Relaxed surfaces of MgZn2As2 (P-3m1)

Miller indices refer to the conventional cell with roughly a = 4.0 Å, c = 6.7 Å. A slab's termination, or an adsorbate's site, needn't be the most stable one. Unless it was free, the lattice is the bulk crystal's, which may come from another functional.

A (10-11) slab (10 As, 5 Mg and 10 Zn atoms), relaxed in r2SCAN+rVV10:
25
Lattice="4.0313 0 0 2.0157 7.5122 0 0 0 28.495" pbc="T T F"
Zn 2.014 1.599 7.525
As 4.029 0.251 7.656
As 2.016 3.941 8.168
Mg 4.03 5.835 8.239
Zn 4.032 2.703 9.036
Zn 4.03 0.074 10.171
As 4.029 6.237 10.885
Mg 2.015 4.256 11.031
As 4.033 2.317 11.471
Zn 2.017 0.99 12.084
Zn 4.029 5.926 13.36
As 2.013 4.588 13.934
Mg 4.031 2.645 14.247
As 2.018 0.701 14.561
Zn 2.018 6.875 15.135
Zn 2.014 4.299 16.411
As 4.03 2.972 17.024
Mg 2.016 1.033 17.464
As 2.018 6.565 17.61
Zn 4.033 5.215 18.324
Zn 4.031 2.586 19.459
As 2.015 1.349 20.327
Mg 2.017 6.967 20.256
As 4.034 5.038 20.839
Zn 2.018 3.69 20.97

A (20-21) slab (28 As, 14 Mg and 28 Zn atoms), relaxed in r2SCAN+rVV10:
70
Lattice="8.0627 0 0 2.0157 13.7538 0 0 0 26.1391" pbc="T T F"
Zn 4.129 9.467 7.686
Zn 7.964 9.479 7.69
As 4.021 11.85 7.721
As 8.076 11.863 7.729
Mg 2.022 13.353 7.678
As 6.052 8.06 7.931
As 2.012 8.185 7.982
Mg 4.035 6.534 8.946
Zn 2.018 10.728 8.856
Zn 6.044 12.244 8.933
Mg 8.056 6.526 8.962
Zn 2.083 2.258 9.348
Zn 5.98 2.228 9.38
As 2.014 4.644 9.379
As 6.043 4.612 9.385
As 4.02 0.929 9.738
As 8.072 1.057 9.81
Zn 6.046 8.655 10.347
Zn 2.019 8.456 10.48
Mg 3.836 12.729 10.535
Mg 8.263 12.73 10.529
Zn 8.069 3.831 10.589
Zn 4.021 3.957 10.63
As 6.049 11.022 11.204
As 2.017 10.929 11.358
As 4.058 7.412 11.496
As 8.04 7.411 11.499
Zn 4.019 1.268 12.186
Mg 6.06 5.604 12.152
Zn 8.012 9.85 12.157
Zn 4.085 9.852 12.162
Mg 2.007 5.659 12.289
Zn 8.077 1.262 12.356
As 4.014 3.718 13.044
As 8.076 3.72 13.037
As 2.032 0.057 13.095
As 6.034 0.055 13.102
Zn 6.033 2.513 13.783
Mg 6.056 11.87 13.85
Zn 2.028 2.507 13.953
Zn 3.977 7.677 13.977
Zn 8.113 7.679 13.982
Mg 2.003 11.925 13.987
As 4.004 10.117 14.643
As 8.085 10.117 14.64
As 6.046 6.6 14.781
As 2.013 6.507 14.935
Zn 4.042 13.572 15.509
Mg 4.227 4.8 15.604
Mg 7.862 4.798 15.61
Zn 8.057 13.698 15.55
Zn 6.044 9.073 15.659
Zn 2.017 8.874 15.792
As 6.037 2.718 16.329
As 2.027 2.846 16.401
Zn 3.964 1.518 16.792
Zn 8.13 1.547 16.759
As 2.019 12.917 16.754
As 6.048 12.885 16.76
Zn 2.018 5.285 17.206
Mg 4.028 10.995 17.193
Mg 8.069 11.003 17.177
Zn 6.045 6.801 17.283
As 6.051 9.344 18.157
As 2.011 9.469 18.208
As 4.042 5.679 18.418
As 8.049 5.666 18.41
Zn 8.161 8.049 18.449
Mg 6.041 4.176 18.461
Zn 3.934 8.062 18.453

A (10-12) slab (24 As, 12 Mg and 24 Zn atoms), relaxed in r2SCAN+rVV10:
60
Lattice="8.0627 0 0 0 9.6436 0 0 0 28.7684" pbc="T T F"
As 1.973 2.081 7.363
As 6.089 2.081 7.363
Mg 0 0.509 7.553
Zn 4.031 3.218 7.689
Zn 0 3.455 7.728
As 4.031 5.234 9.047
As 0 5.424 9.113
Zn 1.973 3.861 9.485
Zn 6.089 3.861 9.485
Zn 2.09 0.938 9.615
Zn 5.973 0.938 9.615
Mg 2.088 7.069 9.754
Mg 5.974 7.069 9.754
As 0 8.998 9.847
As 4.031 9.037 9.836
As 2.006 2.614 11.625
As 6.056 2.614 11.625
Zn 0 1.157 11.704
Zn 4.031 1.147 11.756
Mg 4.031 4.569 11.834
Mg 0 4.633 11.856
Zn 4.031 8.072 12.142
Zn 0 7.957 12.184
As 2.037 6.53 12.371
As 6.025 6.53 12.371
As 0 0.121 13.993
As 4.031 0.159 14.065
Zn 2.034 8.348 14.188
Zn 6.028 8.348 14.188
Mg 1.999 2.06 14.384
Mg 6.064 2.06 14.384
Zn 2.034 5.416 14.581
Zn 6.028 5.416 14.581
As 4.031 3.961 14.704
As 0 3.999 14.775
As 2.037 7.234 16.397
As 6.025 7.234 16.397
Zn 4.031 5.692 16.626
Zn 0 5.807 16.584
Mg 0 9.13 16.913
Mg 4.031 9.194 16.934
Zn 4.031 2.973 17.012
As 2.006 1.506 17.143
As 6.056 1.506 17.143
Zn 0 2.963 17.065
As 4.031 4.727 18.932
As 0 4.766 18.922
Mg 2.088 6.695 19.014
Mg 5.974 6.695 19.014
Zn 2.09 3.182 19.153
Zn 5.973 3.182 19.153
Zn 1.973 0.259 19.283
Zn 6.089 0.259 19.283
As 0 8.34 19.656
As 4.031 8.53 19.721
Zn 0 0.665 21.041
Zn 4.031 0.902 21.079
Mg 0 3.611 21.215
As 1.973 2.039 21.406
As 6.089 2.039 21.406

A (10-12) slab (12 As, 6 Mg and 12 Zn atoms), relaxed in r2SCAN+rVV10:
30
Lattice="4.0313 0 0 0 9.6436 0 0 0 27.0492" pbc="T T F"
As 2.016 2.644 6.963
Zn 0 1.462 7.491
Mg 0 4.411 7.631
As 2.016 6.475 7.687
Zn 0 7.768 7.963
As 0 0.059 9.504
Mg 2.016 2.192 9.719
Zn 2.016 8.281 9.74
Zn 2.016 5.527 10.038
As 0 4.061 10.325
As 2.016 7.24 11.99
Zn 0 5.787 12.212
Mg 0 9.177 12.318
Zn 0 2.948 12.545
As 2.016 1.482 12.583
Zn 2.016 3.232 14.504
As 0 4.698 14.466
Mg 2.016 6.647 14.731
Zn 2.016 0.394 14.837
As 0 8.584 15.059
As 2.016 2.12 16.724
Zn 0 0.653 17.011
Mg 0 3.988 17.331
Zn 0 7.543 17.309
As 2.016 6.121 17.545
Zn 2.016 8.055 19.086
Mg 2.016 1.769 19.419
As 0 9.349 19.362
Zn 2.016 4.719 19.558
As 0 3.536 20.087

A (10-11) slab (14 As, 7 Mg and 14 Zn atoms), relaxed in r2SCAN+rVV10 with the first 11 atoms held:
35
Lattice="4.0313 0 0 2.0157 7.5122 0 0 0 34.6776" pbc="T T F"
Mg 4.031 2.645 14.247
As 2.016 0.701 14.542
Zn 2.016 6.873 15.152
Zn 2.016 4.306 16.434
As 4.031 2.966 17.045
Mg 2.016 1.022 17.339
As 2.016 6.591 17.633
Zn 4.031 5.25 18.244
Zn 4.031 2.684 19.525
As 2.016 1.343 20.136
Mg 2.016 6.912 20.43
Zn 2.014 1.604 7.532
As 4.03 0.254 7.651
As 2.016 3.949 8.165
Mg 4.031 5.841 8.237
Zn 4.031 2.719 9.037
Zn 4.03 0.078 10.165
As 4.03 6.242 10.884
Mg 2.015 4.264 11.041
As 4.033 2.325 11.469
Zn 2.017 0.997 12.067
Zn 4.03 5.917 13.359
As 2.014 4.586 13.943
As 4.033 4.97 20.735
Zn 2.017 3.64 21.318
Zn 2.015 1.047 22.61
As 2.014 7.231 23.208
Mg 4.032 5.292 23.637
As 2.017 3.314 23.793
Zn 4.033 1.966 24.513
Zn 2.016 6.837 25.64
Mg 2.016 3.715 26.441
As 4.031 5.607 26.512
As 4.033 1.79 27.026
Zn 2.017 0.44 27.145
